Relaxed surfaces of CdSc2O4 (Cmcm)

Miller indices refer to the conventional cell with roughly a = 3.1 Å, b = 10.1 Å, c = 10.3 Å. A slab's termination, or an adsorbate's site, needn't be the most stable one. Unless it was free, the lattice is the bulk crystal's, which may come from another functional.

A (130) slab (10 Cd, 40 O and 20 Sc atoms), relaxed in r2SCAN:
70
Lattice="6.8813 0 0 0 10.4576 0 0 0 25.7082" pbc="T T F"
O 0.2 2.614 7.397
Cd 4.855 2.614 7.621
O 3.021 1.115 7.841
O 3.021 4.114 7.841
Sc 0.949 0.837 8.09
Sc 0.949 4.391 8.09
O 5.799 0.092 8.393
O 5.799 5.136 8.393
Sc 3.838 5.864 8.54
Sc 3.838 9.823 8.54
O 1.715 6.323 8.711
O 4.624 7.843 8.718
O 1.715 9.364 8.711
Cd 6.854 7.843 8.847
Cd 2.847 2.614 9.796
O 5.093 2.614 9.87
O 0.959 1.165 10.094
O 0.959 4.063 10.094
Sc 5.803 0.777 10.355
Sc 5.803 4.451 10.355
O 3.771 5.29 10.532
O 3.771 10.397 10.532
Sc 1.712 6.01 10.768
Sc 1.712 9.676 10.768
O 6.577 6.385 11.051
O 6.577 9.301 11.051
Cd 4.711 7.843 11.176
O 2.471 7.843 11.292
O 2.998 2.614 12.041
Cd 0.748 2.614 12.152
O 5.756 1.139 12.425
O 5.756 4.09 12.425
Sc 3.712 0.774 12.625
Sc 3.712 4.455 12.625
O 1.683 0 12.854
O 1.683 5.229 12.854
Sc 6.535 6.002 13.083
Sc 6.535 9.684 13.083
O 4.49 6.368 13.283
O 4.49 9.319 13.283
Cd 2.617 7.843 13.556
O 0.367 7.843 13.667
O 0.894 2.614 14.416
Cd 5.536 2.614 14.532
O 3.669 1.156 14.658
O 3.669 4.073 14.658
Sc 1.653 0.782 14.94
Sc 1.653 4.447 14.94
O 6.476 0.061 15.177
O 6.476 5.168 15.177
Sc 4.444 6.006 15.353
Sc 4.444 9.68 15.353
O 2.406 6.394 15.614
O 2.406 9.292 15.614
O 5.153 7.843 15.838
Cd 0.519 7.843 15.912
Cd 3.392 2.614 16.861
O 1.65 1.094 16.997
O 5.623 2.614 16.99
O 1.65 4.135 16.997
Sc 6.409 0.635 17.168
Sc 6.409 4.594 17.168
O 4.447 5.321 17.315
O 4.447 10.365 17.315
Sc 2.416 6.066 17.618
Sc 2.416 9.62 17.618
O 0.345 6.344 17.868
O 0.345 9.343 17.868
Cd 5.391 7.843 18.087
O 3.166 7.843 18.312

A (001) slab (2 Cd, 8 O and 4 Sc atoms), relaxed in r2SCAN with the first 6 atoms held:
14
Lattice="3.0886 0 0 1.5443 5.088 0 0 0 23.8876" pbc="T T F"
O 1.544 0 10.064
Sc 1.544 3.747 10.835
O 3.089 2.392 11.209
Cd 1.544 1.191 12.679
O 1.544 4.635 12.679
O 3.089 2.392 14.149
O 3.089 0.403 7.493
Cd 3.089 4.039 7.679
O 1.544 2.703 8.86
Sc 3.089 1.326 9.226
Sc 1.544 3.785 14.594
O 3.089 5.076 15.31
Sc 3.089 1.45 15.926
O 1.544 2.578 16.385

A (023) slab (16 Cd, 64 O and 32 Sc atoms), relaxed in r2SCAN:
112
Lattice="6.1772 0 0 1.5443 18.5028 0 0 0 26.4028" pbc="T T F"
O 6.185 3.713 7.826
O 1.54 6.536 7.805
O 4.649 6.54 7.811
O 6.176 9.373 7.787
O 3.091 9.33 7.866
Cd 1.565 10.746 7.905
O 1.544 12.82 8.234
O 4.631 12.781 8.297
Sc 6.188 7.596 8.538
Cd 4.633 10.64 8.489
Sc 3.091 7.519 8.582
Sc 1.434 4.767 8.763
Sc 4.753 4.769 8.757
O 3.084 15.579 8.908
O 6.181 15.577 8.911
Cd 6.179 1.755 8.992
Sc 3.086 13.561 9.23
Sc 6.178 13.555 9.232
Sc 1.544 16.84 9.281
Sc 4.633 16.794 9.279
O 3.068 18.321 9.308
O 6.197 18.317 9.318
Cd 3.087 1.435 9.391
O 3.096 5.584 9.831
O 1.637 2.97 9.913
O 4.539 2.966 9.901
O 6.18 5.644 9.887
O 1.54 8.266 10.23
O 4.641 8.316 10.204
O 3.104 11.219 10.618
O 6.161 11.225 10.612
O 1.544 13.797 10.828
O 4.632 13.814 10.843
O 1.546 16.855 11.314
O 4.63 16.872 11.301
Sc 3.084 9.078 11.357
Sc 6.183 9.054 11.378
Cd 1.57 6.023 11.579
Cd 4.612 6.006 11.59
Sc 1.542 11.907 11.741
O 3.088 1.175 11.817
O 6.177 1.191 11.802
Sc 4.635 11.918 11.769
Sc 6.188 18.203 11.849
Sc 1.541 2.818 11.919
Sc 4.636 2.816 11.916
Sc 3.076 18.206 11.855
Cd 3.087 15.026 12.057
Cd 6.178 15.029 12.06
O 6.176 4.107 12.326
O 3.089 4.113 12.355
O 6.175 7.328 12.613
O 3.094 7.356 12.621
O 1.544 9.965 12.589
O 4.634 9.962 12.601
O 3.084 12.593 13.202
O 6.182 12.591 13.201
O 1.544 15.22 13.814
O 4.632 15.222 13.802
O 6.172 17.829 13.782
O 3.091 17.857 13.79
O 4.632 2.569 14.048
O 1.545 2.575 14.077
Cd 3.088 10.155 14.342
Cd 6.179 10.158 14.346
Sc 3.085 3.866 14.487
Sc 6.18 3.864 14.483
Sc 6.19 6.978 14.548
O 1.544 5.49 14.601
O 4.634 5.507 14.586
Sc 3.078 6.982 14.554
Sc 4.631 13.266 14.633
Sc 1.547 13.277 14.662
Cd 3.109 0.675 14.813
Cd 6.151 0.659 14.824
Sc 3.083 16.13 15.025
Sc 6.181 16.106 15.046
O 1.543 8.33 15.089
O 4.635 8.312 15.102
O 1.544 11.388 15.575
O 4.633 11.371 15.56
O 3.105 13.96 15.791
O 6.162 13.966 15.785
O 1.548 16.919 16.173
O 4.625 16.868 16.198
O 1.542 1.037 16.516
O 3.183 3.716 16.502
O 6.084 3.712 16.49
O 4.626 1.097 16.572
Cd 4.634 5.246 17.011
O 3.069 6.868 17.085
O 6.198 6.864 17.095
Sc 1.545 8.344 17.122
Sc 4.633 8.39 17.123
Sc 3.088 11.63 17.171
Sc 6.179 11.624 17.172
Cd 1.542 4.927 17.411
O 3.085 9.607 17.492
O 6.182 9.605 17.495
Sc 2.969 1.913 17.645
Sc 6.288 1.914 17.64
Sc 6.175 17.666 17.82
Cd 4.633 14.545 17.914
Sc 3.078 17.588 17.865
O 4.635 12.404 18.106
O 1.544 12.364 18.169
Cd 1.523 14.438 18.498
O 6.175 15.855 18.537
O 3.073 0.142 18.592
O 6.181 0.146 18.598
O 1.536 2.969 18.577
O 3.09 15.811 18.616

A (131) slab (10 Cd, 40 O and 20 Sc atoms), relaxed in r2SCAN with the first 27 atoms held:
70
Lattice="6.8813 0 0 2.0794 10.7041 0 0 0 25.9017" pbc="T T F"
O 3.762 4.378 11.056
Sc 1.731 5.08 11.454
O 6.57 5.396 11.758
Cd 0.802 1.507 11.946
O 3.058 1.515 11.912
O 5.756 0 11.958
Sc 5.793 10.29 12.103
Sc 1.731 8.682 12.241
O 3.762 9.486 12.172
O 2.387 6.753 12.431
Cd 4.643 6.761 12.398
O 6.57 8.268 12.386
O 5.756 2.872 12.586
Sc 3.714 3.188 12.889
O 1.683 3.89 13.287
Sc 6.533 4.593 13.686
O 4.491 4.908 13.989
O 0.978 1.027 14.143
Cd 5.604 1.02 14.177
O 5.756 10.217 14.189
Sc 3.714 9.803 14.334
O 8.564 8.999 14.403
Sc 6.533 8.194 14.472
Cd 2.563 6.273 14.629
O 4.491 7.781 14.617
O 7.189 6.266 14.663
O 3.676 2.385 14.817
O 7.091 2.553 7.376
O 3.013 0.971 7.484
Cd 4.863 2.447 7.578
Sc 0.977 0.713 7.698
O 6.725 7.953 7.698
Cd 1.866 8.364 7.801
Sc 5.877 9.785 7.832
O 7.9 10.597 7.804
O 3.798 9.288 7.868
O 3.041 3.849 8.147
Sc 0.978 4.117 8.445
O 5.834 4.803 8.944
Sc 3.842 5.396 9.247
O 1.779 5.837 9.463
O 0.975 0.532 9.713
Cd 2.896 1.998 9.729
O 5.136 1.993 9.77
Cd 6.695 7.053 9.779
Sc 5.807 0.089 9.896
O 5.822 9.977 9.896
Sc 3.816 9.129 10.016
O 4.478 7.213 10.075
O 1.802 8.785 10.165
O 0.981 3.347 10.332
Sc 5.826 3.669 10.682
Sc 1.685 2.679 15.087
O 6.503 3.369 15.533
Sc 4.517 4.222 15.966
O 2.46 4.417 16.226
O 3.677 9.704 16.395
Cd 3.504 0.377 16.462
O 6.48 8.588 16.525
Sc 8.492 9.235 16.501
Sc 4.449 7.722 16.647
O 5.721 0.511 16.686
O 5.158 5.887 16.902
O 2.373 7.354 16.859
O 1.696 1.84 17.003
Cd 7.391 5.827 16.962
Sc 6.422 2.403 17.358
O 4.491 3.019 17.659
Sc 2.444 3.388 17.934
O 7.474 3.886 18.352
